Relaxed point defects in NbCuCl6 (Cm)

Each is one defect in a periodic cell, named by the atoms that it adds and removes. Nearby atoms may have rearranged, and its site needn't be the most stable one. Unless it was free, the lattice is the bulk crystal's, which may come from another functional.

One interstitial H atom (Cl36Cu6HNb6, charge +1), loosely relaxed in r2SCAN+rVV10:
49
Lattice="0 10.8948 0 0.3499 0 -11.4945 -8.9343 5.4474 -5.5281" pbc="T T T"
Cl -6.522 5.547 -15.639
Cu -4.209 10.906 -13.716
Cu -6.743 5.434 -13.323
Cl -4.449 5.511 -12.933
Cl -7.561 10.93 -12.839
Cl -1.676 3.653 -12.715
Cl -7.827 7.277 -12.673
Cl -1.64 7.307 -12.721
Cl -4.74 9.07 -12.671
Cl -4.727 12.74 -12.657
Cl -7.738 14.544 -12.506
Nb -2.678 5.491 -11.35
Nb -5.751 10.9 -11.328
Cl -0.609 5.473 -10.099
Cl -0.431 9.269 -10.062
Cl -3.637 10.87 -10.083
Cl -0.581 1.774 -10.013
Cl -3.62 3.845 -10.034
Cl -6.701 5.562 -10.008
Cl -3.568 7.152 -10.023
Cl -6.649 9.252 -9.972
Cl -6.605 12.548 -9.94
H 0.13 1.738 -8.845
Cu -0.998 5.459 -7.862
Cu -4.199 10.893 -7.917
Cu -6.979 5.534 -7.768
Cl -4.66 5.482 -7.186
Cl -1.654 10.85 -7.188
Cl -7.718 10.909 -7.105
Cl -1.872 3.642 -6.971
Cl -1.849 7.285 -6.97
Cl -4.906 9.074 -6.923
Cl -4.865 12.726 -6.924
Cl -7.823 14.525 -6.924
Cl -7.896 7.265 -6.755
Nb -2.876 5.476 -5.609
Nb 0.085 10.848 -5.633
Nb -5.91 10.911 -5.598
Nb -8.77 16.183 -5.587
Cl -0.805 5.446 -4.361
Cl -0.73 1.666 -4.34
Cl -3.813 3.831 -4.286
Cl -3.759 7.142 -4.279
Cl -0.742 9.225 -4.265
Cl -3.815 10.905 -4.31
Cl -6.791 9.279 -4.204
Cl -6.786 12.573 -4.234
Cu -1.181 5.47 -2.13
Cl -1.771 11.01 -1.292

One interstitial H atom (Cl36Cu6HNb6, charge -1), loosely relaxed in r2SCAN+rVV10:
49
Lattice="0 10.8948 0 0.3499 0 -11.4945 -8.9343 5.4474 -5.5281" pbc="T T T"
Cl -6.574 5.445 -15.665
Cu -3.884 10.896 -13.66
Cu -6.902 5.448 -13.414
Cl -4.547 5.448 -12.903
Cl -7.477 10.888 -12.934
Cl -1.705 3.611 -12.741
Cl -1.697 7.266 -12.749
Cl -4.678 9.07 -12.718
Cl -4.692 12.719 -12.725
Cl -7.781 7.272 -12.545
Cl -7.779 14.518 -12.541
Nb -2.703 5.445 -11.377
Nb -5.705 10.894 -11.38
Nb 0.313 10.894 -11.446
Cl -0.624 5.44 -10.183
Cl -0.584 1.657 -10.096
Cl -0.587 9.235 -10.097
Cl -3.616 10.9 -10.122
Cl -3.606 3.8 -10.026
Cl -3.594 7.097 -10.027
Cl -6.589 9.244 -10.014
Cl -6.589 12.544 -10.014
Cl -6.73 5.451 -9.904
Cu -0.796 5.446 -7.935
Cu -4.027 10.896 -7.904
Cu -6.915 5.447 -7.582
Cl -1.642 10.891 -7.204
Cl -4.676 5.452 -7.073
Cl -7.71 10.904 -7.121
Cl -4.89 9.085 -7.016
Cl -4.887 12.705 -7.011
Cl -1.838 3.732 -6.91
Cl -1.834 7.159 -6.903
Cl -7.955 7.259 -6.821
Cl -7.953 14.529 -6.82
Nb -5.912 10.894 -5.671
Nb 0.147 10.896 -5.644
Nb -2.911 5.442 -5.3
Cl -3.964 3.531 -4.444
Cl -0.618 5.441 -4.399
Cl -3.959 7.36 -4.439
Cl -3.812 10.896 -4.377
Cl -0.751 1.661 -4.318
Cl -0.751 9.236 -4.316
Cl -6.789 9.251 -4.283
Cl -6.788 12.532 -4.276
H -2.972 5.436 -3.529
Cu -1.699 5.434 -2.443
Cl -1.825 10.892 -1.494

One interstitial H atom (Cl36Cu6HNb6, atomic moments summing to 0.9 μB), loosely relaxed in r2SCAN+rVV10:
49
Lattice="0 10.8948 0 0.3499 0 -11.4945 -8.9343 5.4474 -5.5281" pbc="T T T"
Cl -6.471 5.425 -15.679
Cl -6.434 9.269 -15.681
Cu -3.915 10.915 -13.561
Cu -6.829 5.419 -13.469
Cl -4.482 5.495 -12.91
Cl -7.532 10.914 -12.85
Cl -1.678 3.648 -12.717
Cl -7.791 7.276 -12.652
Cl -4.72 9.082 -12.661
Cl -4.73 12.744 -12.656
Cl -7.748 14.542 -12.522
Nb -2.692 5.49 -11.376
Nb -5.735 10.908 -11.326
Cl -0.602 5.483 -10.118
Cl -3.639 10.904 -10.057
Cl -0.643 1.82 -10.008
Cl -3.604 3.845 -10.023
Cl -6.684 5.53 -9.986
Cl -3.567 7.148 -10.023
Cl -6.626 9.252 -9.966
Cl -0.552 9.275 -10.047
Cl -6.613 12.55 -9.943
H 0.084 1.786 -8.894
Cu -1.021 5.468 -7.901
Cu -4.146 10.903 -7.874
Cu -7.072 5.511 -7.762
Cl -4.665 5.462 -7.15
Cl -1.653 10.908 -7.186
Cl -7.699 10.899 -7.082
Cl -1.845 3.647 -6.98
Cl -1.841 7.287 -6.976
Cl -4.886 9.082 -6.903
Cl -4.877 12.734 -6.912
Cl -7.88 14.513 -6.931
Cl -7.939 7.266 -6.749
Nb 0.128 10.872 -5.651
Nb -2.869 5.473 -5.621
Nb -5.9 10.92 -5.556
Nb -8.859 16.22 -5.541
Cl -0.775 5.47 -4.368
Cl -0.714 1.669 -4.324
Cl -3.74 3.817 -4.266
Cl -3.748 7.128 -4.272
Cl -0.75 9.241 -4.305
Cl -3.822 10.918 -4.295
Cl -6.793 12.579 -4.214
Cu -1.192 5.46 -2.151
Cl -1.848 10.946 -1.44
Cl -2.006 7.291 -1.24
